Relaxed structures from a DFT study of aniline adsorbed on hydroxylated β-Ga2O3(010), with 5.8 terminal OH and 5.8 bridging OH per nm²

They can include metastable forms and reference structures, such as a clean host or a free molecule. Learned potentials proposed many of the starting structures, and made any amorphous part.

A slab (C6Ga48H39NO88), relaxed in r2SCAN+rVV10 with the first 64 atoms held:
182
Lattice="11.595 0 0 -2.9132 11.8541 0 0 0 33" pbc="T T F"
H 0.086 2.013 5
H 5.877 2.017 5.003
H 3.481 5.823 5.08
H 9.279 5.826 5.08
H 0.776 6.104 5.14
H 6.575 6.106 5.142
H 3.143 9.469 5.338
H 8.938 9.467 5.337
O 2.661 6.245 5.365
O 8.458 6.245 5.366
O -0.102 5.953 5.536
O 5.697 5.956 5.538
O 2.764 10.25 5.752
O 8.56 10.249 5.751
O -0.211 1.915 5.909
O 5.583 1.913 5.912
H -0.789 7.461 6.334
H 5.008 7.463 6.335
H 4.661 0.448 6.402
H 10.461 0.448 6.402
H -1.98 11.414 6.382
H 3.818 11.414 6.382
H 4.384 3.201 6.571
H 10.173 3.206 6.567
Ga 0.117 4.928 7.009
Ga 5.914 4.929 7.009
Ga 2.827 6.977 6.999
Ga 8.624 6.977 7
O 1.466 0.061 7.066
O 7.263 0.061 7.067
O -1.32 7.886 7.054
O 4.476 7.888 7.054
O 1.3 11.826 7.138
O 7.098 11.827 7.137
O 1.547 3.789 7.156
O 7.344 3.789 7.156
O 4.306 3.982 7.152
O 10.102 3.982 7.155
O 1.374 8.075 7.207
O 7.172 8.075 7.207
Ga 1.709 9.922 7.244
Ga 7.506 9.922 7.244
Ga 1.116 1.959 7.26
Ga 6.912 1.959 7.261
Ga 2.921 4.041 8.534
Ga 8.717 4.042 8.535
Ga 4.236 1.048 8.644
Ga 10.034 1.049 8.644
O 2.686 2.036 8.598
O 8.483 2.036 8.598
O 0.06 5.902 8.586
O 5.857 5.903 8.587
O 2.857 5.961 8.554
O 8.654 5.961 8.554
Ga -0.029 7.827 8.558
Ga 5.768 7.827 8.558
O 0.17 9.835 8.603
O 5.967 9.835 8.604
Ga -1.381 10.825 8.586
Ga 4.416 10.825 8.587
O 2.834 9.941 8.747
O 8.632 9.941 8.747
O 0.025 1.931 8.768
O 5.823 1.93 8.769
O 9.946 3.977 10.047
O -1.296 7.883 10.036
O 4.505 7.874 10.041
O 1.543 3.85 10.14
O 7.336 3.849 10.133
O 4.142 3.984 10.066
Ga -0.033 4.831 10.062
Ga 5.755 4.84 10.074
Ga 2.897 6.996 10.077
Ga 8.694 7.002 10.071
O 1.329 8.011 10.135
O 7.127 8.01 10.138
O 4.279 0.046 10.186
O 10.072 0.049 10.188
Ga 1.333 1.876 10.219
Ga 7.124 1.869 10.221
Ga 1.551 9.99 10.209
Ga 7.346 9.992 10.209
O -1.398 11.818 10.154
O 4.394 11.815 10.158
Ga 2.99 4.047 11.609
Ga 8.772 4.043 11.554
O 0.04 5.905 11.559
O 5.837 5.892 11.582
O 2.807 5.967 11.603
O 8.61 5.959 11.591
Ga -0.126 7.819 11.555
Ga 5.674 7.812 11.565
O 0.093 9.796 11.643
O 5.894 9.799 11.64
Ga 4.352 1.068 11.725
Ga 10.153 1.069 11.728
O 0.174 1.925 11.742
O 5.964 1.935 11.745
O 2.776 2.061 11.654
O 8.571 2.062 11.663
O 2.717 9.922 11.734
O 8.512 9.937 11.736
Ga -1.474 10.813 11.706
Ga 4.323 10.805 11.708
O 10.078 4.013 12.999
O -1.412 7.848 13.016
O 4.396 7.869 13.022
O 4.231 4.032 13.085
Ga 0.077 4.89 13.068
Ga 5.834 4.88 13.108
Ga 2.819 6.966 13.145
Ga 8.598 6.959 13.132
O 4.285 0.007 13.225
O 10.064 0.022 13.242
Ga 1.43 1.897 13.25
O 1.617 3.906 13.194
O 7.415 3.909 13.183
O 1.248 7.944 13.162
O 7.054 7.953 13.15
Ga 1.455 9.949 13.218
Ga 7.251 9.953 13.217
Ga 7.201 1.89 13.262
O -1.441 11.825 13.256
O 4.365 11.821 13.259
Ga 8.972 3.992 14.492
Ga -0.283 7.866 14.51
Ga 5.519 7.856 14.531
O 0.022 1.963 14.649
O 2.825 2.11 14.582
O 8.593 2.156 14.633
O 0.101 5.95 14.604
O 5.941 5.979 14.598
O 0.05 9.71 14.584
O 5.861 9.703 14.585
O 5.851 1.935 14.665
Ga 3.134 4.007 14.679
O 8.671 5.894 14.677
O 2.895 5.957 14.701
O 2.749 9.88 14.733
O 8.554 9.876 14.73
Ga 4.245 0.993 14.789
Ga 10.013 1 14.808
Ga -1.401 10.811 14.804
Ga 4.4 10.789 14.799
H -0.179 2.802 15.105
H 5.703 2.764 15.178
H -0.463 5.527 15.287
H 5.495 5.462 15.316
H 9.194 6.393 15.365
H 3.424 6.475 15.377
H 2.215 10.287 15.456
H 8.012 10.267 15.452
O 4.696 4.026 15.803
O 10.319 4.051 15.855
O -1.289 7.52 16.038
H 0.863 4.222 16.105
O 4.507 7.547 16.056
O 10.24 0.002 16.297
O 1.509 11.837 16.282
N 1.779 3.88 16.385
H -1.675 8.3 16.447
O 4.569 11.507 16.442
O -1.296 11.572 16.436
H 1.728 2.867 16.482
H 4.151 8.332 16.482
H 0.738 0.001 16.723
H 6.683 0.125 16.705
H 4.523 4.092 16.748
H 0.629 11.679 16.663
H 6.446 11.683 16.677
H 10.019 3.881 16.752
H 1.234 6.379 17.087
C 2.203 4.529 17.583
C 1.868 5.862 17.798
H 3.242 2.8 18.33
C 3.006 3.848 18.495
C 2.352 6.515 18.922
H 2.09 7.553 19.087
C 3.489 4.515 19.615
C 3.169 5.85 19.829
H 4.113 3.983 20.323
H 3.55 6.366 20.701

A slab (C6Ga48H39NO88), relaxed in r2SCAN+rVV10 with the first 64 atoms held:
182
Lattice="11.595 0 0 -2.9132 11.8541 0 0 0 33" pbc="T T F"
H 0.086 2.013 5
H 5.877 2.017 5.003
H 3.481 5.823 5.08
H 9.279 5.826 5.08
H 0.776 6.104 5.14
H 6.575 6.106 5.142
H 3.143 9.469 5.338
H 8.938 9.467 5.337
O 2.661 6.245 5.365
O 8.458 6.245 5.366
O -0.102 5.953 5.536
O 5.697 5.956 5.538
O 2.764 10.25 5.752
O 8.56 10.249 5.751
O -0.211 1.915 5.909
O 5.583 1.913 5.912
H -0.789 7.461 6.334
H 5.008 7.463 6.335
H 4.661 0.448 6.402
H 10.461 0.448 6.402
H -1.98 11.414 6.382
H 3.818 11.414 6.382
H 4.384 3.201 6.571
H 10.173 3.206 6.567
Ga 0.117 4.928 7.009
Ga 5.914 4.929 7.009
Ga 2.827 6.977 6.999
Ga 8.624 6.977 7
O 1.466 0.061 7.066
O 7.263 0.061 7.067
O -1.32 7.886 7.054
O 4.476 7.888 7.054
O 1.3 11.826 7.138
O 7.098 11.827 7.137
O 1.547 3.789 7.156
O 7.344 3.789 7.156
O 4.306 3.982 7.152
O 10.102 3.982 7.155
O 1.374 8.075 7.207
O 7.172 8.075 7.207
Ga 1.709 9.922 7.244
Ga 7.506 9.922 7.244
Ga 1.116 1.959 7.26
Ga 6.912 1.959 7.261
Ga 2.921 4.041 8.534
Ga 8.717 4.042 8.535
Ga 4.236 1.048 8.644
Ga 10.034 1.049 8.644
O 2.686 2.036 8.598
O 8.483 2.036 8.598
O 0.06 5.902 8.586
O 5.857 5.903 8.587
O 2.857 5.961 8.554
O 8.654 5.961 8.554
Ga -0.029 7.827 8.558
Ga 5.768 7.827 8.558
O 0.17 9.835 8.603
O 5.967 9.835 8.604
Ga -1.381 10.825 8.586
Ga 4.416 10.825 8.587
O 2.834 9.941 8.747
O 8.632 9.941 8.747
O 0.025 1.931 8.768
O 5.823 1.93 8.769
O 9.946 3.977 10.047
O -1.297 7.883 10.036
O 4.505 7.874 10.041
O 1.543 3.85 10.14
O 7.336 3.849 10.133
O 4.142 3.984 10.067
Ga -0.033 4.831 10.062
Ga 5.755 4.84 10.073
Ga 2.896 6.997 10.077
Ga 8.694 7.002 10.072
O 1.329 8.011 10.135
O 7.126 8.01 10.138
O 4.278 0.047 10.186
O 10.071 0.05 10.188
Ga 1.332 1.876 10.22
Ga 7.124 1.869 10.221
Ga 1.551 9.991 10.209
Ga 7.346 9.993 10.209
O -1.399 11.818 10.154
O 4.394 11.815 10.158
Ga 2.99 4.047 11.61
Ga 8.771 4.043 11.554
O 0.039 5.905 11.558
O 5.837 5.892 11.582
O 2.807 5.967 11.603
O 8.61 5.959 11.591
Ga -0.127 7.82 11.555
Ga 5.674 7.813 11.564
O 0.093 9.797 11.643
O 5.894 9.799 11.64
Ga 4.352 1.069 11.725
Ga 10.153 1.069 11.729
O 0.174 1.925 11.742
O 5.964 1.936 11.744
O 2.776 2.062 11.655
O 8.57 2.062 11.663
O 2.716 9.924 11.735
O 8.512 9.938 11.736
Ga -1.474 10.814 11.706
Ga 4.323 10.806 11.708
O 10.078 4.012 12.999
O -1.414 7.849 13.015
O 4.395 7.87 13.022
O 4.23 4.032 13.086
Ga 0.077 4.889 13.066
Ga 5.833 4.879 13.108
Ga 2.818 6.968 13.143
Ga 8.597 6.959 13.132
O 4.284 0.01 13.226
O 10.063 0.023 13.242
O 1.616 3.906 13.194
O 7.415 3.909 13.183
O 1.247 7.946 13.161
O 7.053 7.953 13.15
Ga 1.454 9.951 13.218
Ga 7.25 9.954 13.217
Ga 1.429 1.898 13.252
Ga 7.201 1.891 13.262
O -1.441 11.826 13.257
O 4.364 11.822 13.259
Ga 8.973 3.992 14.493
Ga -0.283 7.867 14.508
Ga 5.518 7.857 14.53
O 0.02 1.96 14.648
O 2.821 2.114 14.588
O 8.592 2.157 14.634
O 0.098 5.951 14.599
O 5.941 5.98 14.597
O 0.049 9.711 14.583
O 5.86 9.703 14.585
O 5.849 1.937 14.664
Ga 3.131 4.011 14.681
O 8.671 5.894 14.678
O 2.894 5.96 14.699
O 2.748 9.881 14.733
O 8.553 9.876 14.729
Ga 4.242 0.997 14.791
Ga 10.01 1 14.808
Ga -1.402 10.811 14.804
Ga 4.399 10.789 14.8
H -0.176 2.797 15.108
H 5.705 2.764 15.181
H -0.461 5.526 15.285
H 5.493 5.462 15.314
H 9.195 6.393 15.365
H 3.42 6.478 15.376
H 2.213 10.289 15.455
H 8.011 10.266 15.453
O 4.692 4.029 15.807
O 10.323 4.05 15.855
O -1.285 7.521 16.039
H 0.852 4.193 16.107
O 4.507 7.546 16.056
O 10.239 0.002 16.298
O 1.509 11.836 16.28
N 1.782 3.897 16.398
O 4.567 11.509 16.441
O -1.297 11.565 16.439
H 1.766 2.887 16.533
H -1.667 8.301 16.451
H 4.151 8.329 16.486
H 0.739 0 16.724
H 6.678 0.123 16.705
H 4.519 4.121 16.749
H 0.629 11.68 16.664
H 6.445 11.683 16.678
H 10.021 3.888 16.753
H 1.119 6.393 17.015
C 2.175 4.607 17.573
C 1.777 5.93 17.741
H 3.285 2.955 18.387
C 3.005 3.997 18.51
C 2.229 6.645 18.841
H 1.917 7.675 18.968
C 3.456 4.726 19.605
C 3.076 6.052 19.77
H 4.102 4.249 20.332
H 3.432 6.617 20.622

A slab (C6Ga48H39NO88), relaxed in r2SCAN+rVV10 with the first 64 atoms held:
182
Lattice="11.595 0 0 -2.9132 11.8541 0 0 0 33" pbc="T T F"
H 0.086 2.013 5
H 5.877 2.017 5.003
H 3.481 5.823 5.08
H 9.279 5.826 5.08
H 0.776 6.104 5.14
H 6.575 6.106 5.142
H 3.143 9.469 5.338
H 8.938 9.467 5.337
O 2.661 6.245 5.365
O 8.458 6.245 5.366
O -0.102 5.953 5.536
O 5.697 5.956 5.538
O 2.764 10.25 5.752
O 8.56 10.249 5.751
O -0.211 1.915 5.909
O 5.583 1.913 5.912
H -0.789 7.461 6.334
H 5.008 7.463 6.335
H 4.661 0.448 6.402
H 10.461 0.448 6.402
H -1.98 11.414 6.382
H 3.818 11.414 6.382
H 4.384 3.201 6.571
H 10.173 3.206 6.567
Ga 0.117 4.928 7.009
Ga 5.914 4.929 7.009
Ga 2.827 6.977 6.999
Ga 8.624 6.977 7
O 1.466 0.061 7.066
O 7.263 0.061 7.067
O -1.32 7.886 7.054
O 4.476 7.888 7.054
O 1.3 11.826 7.138
O 7.098 11.827 7.137
O 1.547 3.789 7.156
O 7.344 3.789 7.156
O 4.306 3.982 7.152
O 10.102 3.982 7.155
O 1.374 8.075 7.207
O 7.172 8.075 7.207
Ga 1.709 9.922 7.244
Ga 7.506 9.922 7.244
Ga 1.116 1.959 7.26
Ga 6.912 1.959 7.261
Ga 2.921 4.041 8.534
Ga 8.717 4.042 8.535
Ga 4.236 1.048 8.644
Ga 10.034 1.049 8.644
O 2.686 2.036 8.598
O 8.483 2.036 8.598
O 0.06 5.902 8.586
O 5.857 5.903 8.587
O 2.857 5.961 8.554
O 8.654 5.961 8.554
Ga -0.029 7.827 8.558
Ga 5.768 7.827 8.558
O 0.17 9.835 8.603
O 5.967 9.835 8.604
Ga -1.381 10.825 8.586
Ga 4.416 10.825 8.587
O 2.834 9.941 8.747
O 8.632 9.941 8.747
O 0.025 1.931 8.768
O 5.823 1.93 8.769
O 4.148 3.983 10.049
O -1.289 7.87 10.045
O 4.506 7.882 10.041
O 1.54 3.855 10.13
O 7.343 3.851 10.141
O 9.947 3.986 10.064
Ga 5.764 4.835 10.069
Ga -0.037 4.851 10.084
Ga 2.901 7.003 10.073
Ga 8.697 6.993 10.078
O 1.329 8.007 10.138
O 7.129 8.007 10.136
O 4.274 0.049 10.187
O 10.075 0.044 10.184
Ga 1.326 1.877 10.212
Ga 7.131 1.875 10.219
Ga 1.546 9.991 10.21
Ga 7.347 9.985 10.206
O -1.406 11.821 10.15
O 4.399 11.818 10.153
O 2.773 2.063 11.648
O 8.574 2.063 11.649
Ga 8.795 4.04 11.595
Ga 2.977 4.057 11.562
O 0.029 5.886 11.607
O 5.846 5.899 11.57
O 2.808 5.971 11.597
O 8.619 5.958 11.605
Ga -0.115 7.811 11.568
Ga 5.672 7.813 11.566
O 0.098 9.801 11.634
O 5.891 9.797 11.641
Ga 4.354 1.069 11.725
Ga 10.146 1.062 11.721
O 0.157 1.947 11.737
O 5.972 1.923 11.743
O 2.71 9.94 11.736
O 8.51 9.928 11.732
Ga -1.474 10.8 11.691
Ga 4.321 10.805 11.699
O 4.281 4.011 12.999
O 4.383 7.842 13.025
O -1.402 7.888 13.017
O 10.053 3.99 13.095
Ga 0.053 4.862 13.136
Ga 5.866 4.898 13.095
Ga 2.793 6.957 13.15
Ga 8.616 6.987 13.131
O 7.043 7.949 13.147
O 4.272 0.039 13.246
O 10.097 0.021 13.238
Ga 1.423 1.907 13.212
O 1.637 3.913 13.163
O 7.413 3.903 13.204
O 1.261 7.979 13.16
Ga 7.242 9.95 13.212
Ga 1.457 9.972 13.227
O -1.426 11.833 13.225
O 4.365 11.807 13.25
Ga 7.208 1.872 13.254
Ga 3.205 3.989 14.526
Ga 5.503 7.85 14.532
Ga -0.286 7.876 14.524
O 8.605 2.097 14.562
O 2.778 2.153 14.621
Ga 8.889 4 14.585
O 0.092 5.992 14.582
O 5.917 5.964 14.612
O 0.049 9.733 14.585
O 5.858 9.696 14.589
O 5.839 1.94 14.668
O 0.084 2.015 14.687
O 2.843 5.885 14.694
O 8.695 5.943 14.653
O 8.555 9.866 14.724
Ga 4.217 1.027 14.813
Ga 10.062 1.039 14.786
O 2.749 9.913 14.751
Ga -1.411 10.818 14.769
Ga 4.411 10.805 14.805
H 5.719 2.763 15.19
H 5.471 5.459 15.336
H 0.646 1.786 15.447
H 3.384 6.383 15.375
H 9.202 6.396 15.37
H 8.006 10.257 15.439
H 0.223 5.629 15.522
H 2.211 10.328 15.466
O 4.588 4.026 15.804
O 4.438 7.538 16.023
O -1.246 7.609 16.093
O 10.27 0.048 16.292
O -1.398 11.74 16.331
O 1.471 11.844 16.285
O 9.37 4.006 16.359
H 4.039 8.328 16.398
H -1.659 8.406 16.436
O 4.604 11.532 16.442
H 6.736 0.177 16.708
H 4.313 3.964 16.729
H -2.293 11.748 16.708
H 0.596 11.695 16.675
H 6.469 11.733 16.661
H 9.101 3.171 16.753
H -0.676 4.697 17.055
N 0.181 5.261 17.115
H 0.561 2.658 17.391
H -0.034 6.199 17.434
C 1.392 3.259 17.746
C 1.292 4.655 17.701
C 2.349 5.425 18.195
H 2.288 6.507 18.151
H 2.577 1.57 18.293
C 2.52 2.651 18.277
C 3.468 4.811 18.74
C 3.565 3.421 18.783
H 4.276 5.425 19.12
H 4.44 2.944 19.207

A slab (C6Ga48H39NO88), relaxed in r2SCAN+rVV10 with the first 64 atoms held:
182
Lattice="11.595 0 0 -2.9132 11.8541 0 0 0 33" pbc="T T F"
H 0.086 2.013 5
H 5.877 2.017 5.003
H 3.481 5.823 5.08
H 9.279 5.826 5.08
H 0.776 6.104 5.14
H 6.575 6.106 5.142
H 3.143 9.469 5.338
H 8.938 9.467 5.337
O 2.661 6.245 5.365
O 8.458 6.245 5.366
O -0.102 5.953 5.536
O 5.697 5.956 5.538
O 2.764 10.25 5.752
O 8.56 10.249 5.751
O -0.211 1.915 5.909
O 5.583 1.913 5.912
H -0.789 7.461 6.334
H 5.008 7.463 6.335
H 4.661 0.448 6.402
H 10.461 0.448 6.402
H -1.98 11.414 6.382
H 3.818 11.414 6.382
H 4.384 3.201 6.571
H 10.173 3.206 6.567
Ga 0.117 4.928 7.009
Ga 5.914 4.929 7.009
Ga 2.827 6.977 6.999
Ga 8.624 6.977 7
O 1.466 0.061 7.066
O 7.263 0.061 7.067
O -1.32 7.886 7.054
O 4.476 7.888 7.054
O 1.3 11.826 7.138
O 7.098 11.827 7.137
O 1.547 3.789 7.156
O 7.344 3.789 7.156
O 4.306 3.982 7.152
O 10.102 3.982 7.155
O 1.374 8.075 7.207
O 7.172 8.075 7.207
Ga 1.709 9.922 7.244
Ga 7.506 9.922 7.244
Ga 1.116 1.959 7.26
Ga 6.912 1.959 7.261
Ga 2.921 4.041 8.534
Ga 8.717 4.042 8.535
Ga 4.236 1.048 8.644
Ga 10.034 1.049 8.644
O 2.686 2.036 8.598
O 8.483 2.036 8.598
O 0.06 5.902 8.586
O 5.857 5.903 8.587
O 2.857 5.961 8.554
O 8.654 5.961 8.554
Ga -0.029 7.827 8.558
Ga 5.768 7.827 8.558
O 0.17 9.835 8.603
O 5.967 9.835 8.604
Ga -1.381 10.825 8.586
Ga 4.416 10.825 8.587
O 2.834 9.941 8.747
O 8.632 9.941 8.747
O 0.025 1.931 8.768
O 5.823 1.93 8.769
O 9.947 3.977 10.047
O -1.296 7.882 10.037
O 4.505 7.875 10.041
O 7.336 3.849 10.133
O 1.544 3.85 10.139
O 4.143 3.985 10.066
Ga -0.033 4.832 10.063
Ga 5.756 4.84 10.074
Ga 2.897 6.997 10.078
Ga 8.694 7.002 10.071
O 1.329 8.01 10.136
O 7.127 8.011 10.137
O 4.278 0.045 10.185
O 10.072 0.05 10.188
Ga 1.333 1.876 10.219
Ga 7.124 1.87 10.221
Ga 1.551 9.989 10.209
Ga 7.347 9.993 10.21
O -1.398 11.818 10.155
O 4.394 11.815 10.157
Ga 2.989 4.047 11.608
Ga 8.773 4.043 11.554
O 0.041 5.903 11.562
O 5.838 5.894 11.582
O 2.809 5.967 11.604
O 8.609 5.959 11.59
Ga -0.126 7.817 11.556
Ga 5.675 7.814 11.564
O 0.093 9.794 11.644
O 5.895 9.8 11.639
Ga 4.352 1.067 11.724
Ga 10.153 1.07 11.729
O 0.174 1.927 11.743
O 5.964 1.934 11.743
O 2.777 2.061 11.652
O 8.571 2.063 11.662
O 2.717 9.917 11.733
O 8.513 9.938 11.736
Ga -1.472 10.814 11.707
Ga 4.322 10.803 11.706
O 10.075 4.015 13.002
O -1.409 7.844 13.018
O 4.396 7.87 13.022
O 4.235 4.034 13.08
Ga 0.077 4.889 13.073
Ga 5.836 4.884 13.109
Ga 2.822 6.963 13.148
Ga 8.598 6.961 13.13
O 7.054 7.956 13.148
O 4.285 0.001 13.221
O 10.07 0.026 13.244
Ga 1.43 1.9 13.25
O 1.619 3.908 13.193
O 7.412 3.908 13.183
O 1.249 7.939 13.168
Ga 1.456 9.943 13.219
Ga 7.253 9.956 13.217
Ga 7.201 1.887 13.26
O -1.443 11.827 13.258
O 4.366 11.819 13.255
Ga 8.961 3.993 14.492
Ga -0.284 7.862 14.516
Ga 5.521 7.86 14.529
O 2.833 2.104 14.573
O 8.593 2.153 14.628
O 0.099 5.942 14.617
O 5.939 5.984 14.599
O 0.051 9.707 14.586
O 5.864 9.707 14.584
O 5.854 1.925 14.664
O 0.024 1.982 14.658
Ga 3.148 4 14.677
O 8.664 5.897 14.673
O 2.901 5.956 14.706
O 2.752 9.881 14.734
O 8.555 9.877 14.731
Ga 4.249 0.984 14.787
Ga 10.018 1.007 14.808
Ga -1.399 10.81 14.804
Ga 4.403 10.792 14.798
H -0.201 2.831 15.089
H 5.693 2.765 15.162
H -0.486 5.524 15.288
H 5.504 5.465 15.322
H 9.184 6.397 15.363
H 3.436 6.474 15.375
H 2.218 10.29 15.456
H 8.013 10.272 15.451
O 4.72 4.02 15.789
O 10.299 4.054 15.854
O -1.307 7.521 16.033
H 0.965 4.443 16.125
O 4.508 7.561 16.057
O 10.248 0.005 16.296
H 1.538 2.894 16.316
O 1.51 11.829 16.281
N 1.782 3.882 16.352
H -1.697 8.303 16.435
O 4.576 11.508 16.441
O -1.293 11.578 16.433
H 4.15 8.355 16.465
H 0.739 0 16.724
H 6.696 0.135 16.703
H 10.004 3.865 16.749
H 4.554 3.99 16.737
H 0.628 11.666 16.657
H 6.454 11.684 16.675
H 1.771 6.312 17.419
C 2.329 4.25 17.616
H 3.013 2.257 18.047
C 2.282 5.576 18.03
C 2.985 3.289 18.384
C 2.899 5.942 19.218
H 2.865 6.976 19.539
C 3.602 3.669 19.57
C 3.564 4.994 19.988
H 4.111 2.922 20.167
H 4.046 5.288 20.912
